Relaxed point defects in MoTa6N7 (P-62m)

Each is one defect in a periodic cell, named by the atoms that it adds and removes. Nearby atoms may have rearranged, and its site needn't be the most stable one. Unless it was free, the lattice is the bulk crystal's, which may come from another functional.

One interstitial H atom (HMo9N63Ta54), relaxed in r2SCAN with the lattice free:
127
Lattice="-7.7923 -4.4989 0 7.7948 -4.5032 0 0 0 20.2854" pbc="T T T"
Ta 0.003 -6.003 1.438
Ta -5.194 -3.001 1.438
Ta 0.003 -3.002 1.438
Ta 5.198 -3.004 1.438
Ta -2.595 -1.501 1.438
Ta 2.6 -1.503 1.438
N -1.013 -7.241 2.889
N -3.611 -6.264 2.89
N 1.583 -6.266 2.889
N -5.756 -4.501 2.89
Ta -2.595 -4.501 2.885
N -0.561 -4.503 2.89
Ta 2.601 -4.503 2.889
N 4.636 -4.504 2.889
N -3.613 -2.738 2.889
N 1.583 -2.741 2.891
N -1.015 -1.764 2.89
Ta 0.002 -0.001 2.889
Ta 0.002 -6.003 4.342
Ta -5.194 -3 4.341
Ta 0.002 -3.003 4.342
Ta 5.199 -3.003 4.342
Ta -2.596 -1.5 4.341
Ta 2.601 -1.502 4.342
N -1.005 -7.256 5.782
N -3.602 -6.25 5.78
N 1.592 -6.251 5.781
N -5.772 -4.501 5.78
Mo -2.597 -4.498 5.775
N -0.577 -4.504 5.78
Mo 2.601 -4.504 5.775
N 4.619 -4.503 5.781
N 1.592 -2.755 5.78
N -3.607 -2.749 5.778
N -1.007 -1.75 5.78
Mo 0.002 -0.002 5.774
Ta 0.005 -6.006 7.227
Ta -5.195 -3.001 7.225
Ta 0.003 -3.001 7.226
Ta 5.2 -3.006 7.227
Ta -2.595 -1.5 7.225
Ta 2.599 -1.503 7.226
N -1.012 -7.244 8.688
N -3.618 -6.27 8.673
N 1.586 -6.269 8.679
N -5.748 -4.502 8.678
Ta -2.607 -4.48 8.658
N -0.552 -4.5 8.673
Ta 2.599 -4.501 8.694
N 4.638 -4.507 8.679
N -3.619 -2.728 8.673
N 1.58 -2.735 8.679
N -1.018 -1.771 8.678
Ta 0.005 -0.007 8.701
Ta 0.047 -6.025 10.138
H -2.004 -5.525 10.138
Ta 5.195 -3.053 10.138
Ta -5.19 -3.002 10.138
Ta 0.004 -3.004 10.138
Ta -2.596 -1.505 10.138
Ta 2.6 -1.505 10.138
N -1.012 -7.244 11.588
N -3.618 -6.27 11.603
N 1.586 -6.269 11.597
N -5.748 -4.502 11.598
Ta -2.607 -4.48 11.618
N -0.552 -4.5 11.603
Ta 2.599 -4.501 11.582
N 4.638 -4.507 11.597
N -3.619 -2.728 11.603
N 1.58 -2.735 11.597
N -1.018 -1.771 11.598
Ta 0.005 -0.007 11.575
Ta 0.005 -6.006 13.049
Ta 0.003 -3.001 13.05
Ta 5.2 -3.006 13.049
Ta 2.599 -1.503 13.05
Ta -5.195 -3.001 13.051
Ta -2.595 -1.5 13.051
N -1.005 -7.256 14.494
N -3.602 -6.25 14.496
N 1.592 -6.251 14.495
N -5.772 -4.501 14.496
Mo -2.597 -4.498 14.501
N -0.577 -4.504 14.496
Mo 2.601 -4.504 14.501
N 4.619 -4.503 14.495
N 1.592 -2.755 14.497
N -3.607 -2.749 14.498
N -1.007 -1.75 14.496
Mo 0.002 -0.002 14.502
Ta 0.002 -6.003 15.934
Ta -5.194 -3 15.935
Ta 0.002 -3.003 15.934
Ta 5.199 -3.003 15.934
Ta -2.596 -1.5 15.935
Ta 2.601 -1.502 15.934
N -1.013 -7.241 17.387
N -3.611 -6.264 17.387
N 1.583 -6.266 17.387
N -5.756 -4.501 17.386
Ta -2.595 -4.501 17.391
N -0.561 -4.503 17.387
Ta 2.601 -4.503 17.388
N 4.636 -4.504 17.387
N -3.613 -2.738 17.388
N 1.583 -2.741 17.386
N -1.015 -1.764 17.386
Ta 0.002 -0.001 17.387
Ta 0.003 -6.003 18.838
Ta -5.194 -3.001 18.838
Ta 0.003 -3.002 18.838
Ta 5.198 -3.004 18.838
Ta -2.595 -1.501 18.838
Ta 2.6 -1.503 18.838
N -1.006 -7.254 20.281
N -3.605 -6.252 20.281
N 1.591 -6.253 20.281
N -5.771 -4.502 20.281
Mo -2.594 -4.503 20.281
N -0.575 -4.503 20.281
Mo 2.6 -4.502 20.281
N 4.621 -4.504 20.281
N -3.605 -2.752 20.281
N 1.59 -2.753 20.281
N -1.007 -1.751 20.281
Mo 0.002 -0.002 20.281
